Relaxed crystal structures

Pt5Se2 (C2/c), relaxed in r2SCAN:
{"group": "C2/c", "cell": {"a": 13.788, "b": 5.107, "c": 7.171, "beta": 98.18}, "sites": [["Pt", "4e", 0, 0.174, 0.25], ["Pt", "8f", 0.1014, 0.5062, 1.0305], ["Pt", "8f", 0.2159, 0.22, 0.3006], ["Se", "8f", 0.1196, 0.1827, 0.7903]]}

La5Ir2 (C2/c), relaxed in r2SCAN:
{"group": "C2/c", "cell": {"a": 17.026, "b": 6.843, "c": 7.392, "beta": 95}, "sites": [["La", "4e", 0, 0.0731, 0.25], ["La", "8f", 0.0912, 0.3939, 0.9098], ["La", "8f", 0.2156, 0.0639, 0.3293], ["Ir", "8f", 0.1125, 0.2098, 0.5812]]}
